Relaxed structures: R-3m KNdS2(10-14) on P4mm BaTiO3(210)

1 cell of KNdS2(10-14) on 1 of BaTiO3(210), with [1-210] along [001]; the film is strained by +1.8% and −3.2% in the plane and +0.5% along its normal. The learned potential PET-MAD placed the film on the substrate, for up to three pairs of terminations. DFT then relaxed up to 6 Å on each side of the interface, with the rest of the substrate held and the rest of the film rigid, and the same atoms of each slab alone.

The interface (11 Ba, 6 K, 6 Nd, 33 O, 12 S and 11 Ti atoms), relaxed in r2SCAN+rVV10:
79
Lattice="4.0379 0 0 0 8.891 0 0 0 50.4" pbc="T T F"
O 1.963 1.147 6.961
Ba 4.011 5.435 7.094
O 3.969 2.899 7.75
O 1.975 7.042 7.815
Ti 2.055 2.573 7.938
Ba 0.012 0.02 8.393
O 1.955 4.552 8.548
Ti 2.047 6.312 9.525
O 1.974 1.81 9.6
O 3.962 6.265 9.556
O 1.954 8.04 10.443
Ba 0.009 3.605 10.495
O 3.939 0.886 11.323
Ti 2.115 0.859 11.361
O 1.971 5.321 11.362
O 1.974 2.667 12.232
Ba 0.013 7.113 12.232
O 1.974 0 13.121
Ti 2.087 4.446 13.121
O 3.953 4.446 13.121
Ba 0.013 1.778 14.01
O 1.974 6.224 14.01
O 1.974 3.556 14.899
Ti 2.087 8.002 14.899
O 3.953 8.002 14.899
O 1.974 0.889 15.788
Ba 0.013 5.335 15.788
Ti 2.087 2.667 16.677
O 3.953 2.667 16.677
O 1.974 7.113 16.677
Ba 0.013 0 17.566
O 1.974 4.446 17.566
O 1.974 1.778 18.456
Ti 2.087 6.224 18.456
O 3.953 6.224 18.456
Ba 0.013 3.556 19.345
O 1.974 8.002 19.345
Ti 2.087 0.889 20.234
O 3.953 0.889 20.234
O 1.974 5.335 20.234
O 1.964 2.713 21.164
Ba 0.01 7.167 21.153
O 1.965 0.061 21.93
Ti 2.094 4.5 21.95
O 3.938 4.428 22.081
Ba 4.034 1.709 22.868
O 1.955 6.167 22.888
O 3.954 7.975 23.734
Ti 2.077 7.912 23.912
O 1.979 3.545 24.043
O 1.978 0.91 24.651
Ba 4.032 5.352 24.777
O 1.977 7.101 25.444
Ti 2.013 2.446 25.481
O 3.986 2.635 25.812
K 4.004 7.818 27.151
S 1.985 4.797 27.473
S 1.984 1.115 28.081
Nd 4.006 3.068 28.171
K 1.982 5.439 30.895
Nd 1.983 0.91 30.982
S 4.001 2.929 30.951
S 4.001 7.84 31.118
S 1.983 0.943 33.817
K 4 3.323 33.994
Nd 4 7.77 33.994
S 1.979 5.702 34.173
S 4.002 7.807 36.847
K 1.981 1.295 37.023
Nd 1.981 5.743 37.023
S 3.998 3.675 37.203
S 1.982 5.653 39.949
Nd 4 3.639 40.124
K 4.001 8.056 40.103
S 1.979 1.583 40.225
Nd 1.981 1.412 43.042
S 4.004 3.474 43.007
K 1.986 5.97 43.231
S 4.001 8.406 43.296

The strained slab of R-3m KNdS2(10-14) alone (6 K, 6 Nd and 12 S atoms), relaxed in r2SCAN+rVV10:
24
Lattice="4.0379 0 0 0 8.891 0 0 0 28.8" pbc="T T F"
S 1.98 4.807 6.7
K 3.999 7.301 6.705
S 1.98 0.925 6.989
Nd 3.998 2.947 7.025
Nd 1.979 0.754 9.838
S 3.998 2.777 9.758
K 1.98 5.249 9.857
S 3.998 7.675 10.013
S 1.98 0.778 12.706
K 3.997 3.158 12.883
Nd 3.996 7.605 12.883
S 1.975 5.537 13.062
S 3.998 7.641 15.736
K 1.978 1.13 15.912
Nd 1.977 5.577 15.912
S 3.994 3.51 16.092
S 1.978 5.488 18.839
Nd 3.996 3.474 19.013
K 3.998 7.891 18.993
S 1.975 1.417 19.114
Nd 1.977 1.247 21.932
S 4 3.309 21.896
K 1.982 5.804 22.12
S 3.998 8.241 22.185

The interface (11 Ba, 6 K, 6 Nd, 33 O, 12 S and 11 Ti atoms), relaxed in r2SCAN+rVV10:
79
Lattice="4.0379 0 0 0 8.891 0 0 0 50.4" pbc="T T F"
O 3.878 2.6 6.691
Ti 2.057 2.871 7.122
O 1.995 7.292 7.134
Ba 4.03 8.812 7.771
O 1.975 4.438 7.869
O 1.952 1.781 8.524
Ti 2.083 6.333 8.579
O 3.945 6.262 8.804
Ba 0.004 3.646 9.711
O 1.95 8.058 9.681
O 3.93 0.906 10.475
Ti 2.094 0.82 10.612
O 1.968 5.273 10.625
O 1.96 2.625 11.398
Ba 0.011 7.054 11.393
O 1.974 0 12.325
Ti 2.087 4.446 12.325
O 3.953 4.446 12.325
Ba 0.013 1.778 13.214
O 1.974 6.224 13.214
O 1.974 3.556 14.104
Ti 2.087 8.002 14.104
O 3.953 8.002 14.104
O 1.974 0.889 14.993
Ba 0.013 5.335 14.993
Ti 2.087 2.667 15.882
O 3.953 2.667 15.882
O 1.974 7.113 15.882
Ba 0.013 0 16.771
O 1.974 4.446 16.771
O 1.974 1.778 17.66
Ti 2.087 6.224 17.66
O 3.953 6.224 17.66
Ba 0.013 3.556 18.549
O 1.974 8.002 18.549
Ti 2.087 0.889 19.438
O 3.953 0.889 19.438
O 1.974 5.335 19.438
O 1.972 2.69 20.334
Ba 0.012 7.131 20.351
O 1.972 0.041 21.197
Ti 2.119 4.477 21.187
O 3.934 4.453 21.235
Ba 0.013 1.724 22.044
O 1.953 6.204 22.118
O 1.961 3.569 22.997
Ti 2.056 7.871 23.048
O 3.953 7.981 23.01
O 1.934 0.81 24.063
Ba 0.011 5.315 24.335
Ti 2.092 2.661 24.554
O 3.94 2.497 24.672
O 1.974 7.162 24.731
Ba 4.004 8.8 25.573
O 1.922 3.993 25.799
S 3.971 6.153 27.899
Nd 1.948 4.156 28.04
S 3.966 2.016 28.306
K 1.955 8.438 28.596
S 1.948 4.075 31.024
Nd 3.967 2.137 31.23
K 3.968 6.485 31.266
S 1.948 0.111 31.477
S 3.969 2.137 34.107
Nd 1.948 0.073 34.283
K 1.948 4.517 34.283
S 3.964 6.897 34.463
S 1.95 0.11 37.136
K 3.967 2.49 37.313
Nd 3.966 6.937 37.313
S 1.945 4.87 37.492
S 3.967 6.847 40.239
K 1.949 0.36 40.393
Nd 1.947 4.833 40.414
S 3.964 2.777 40.515
Nd 3.966 2.606 43.332
S 1.952 4.669 43.297
K 3.972 7.164 43.521
S 1.949 0.71 43.585
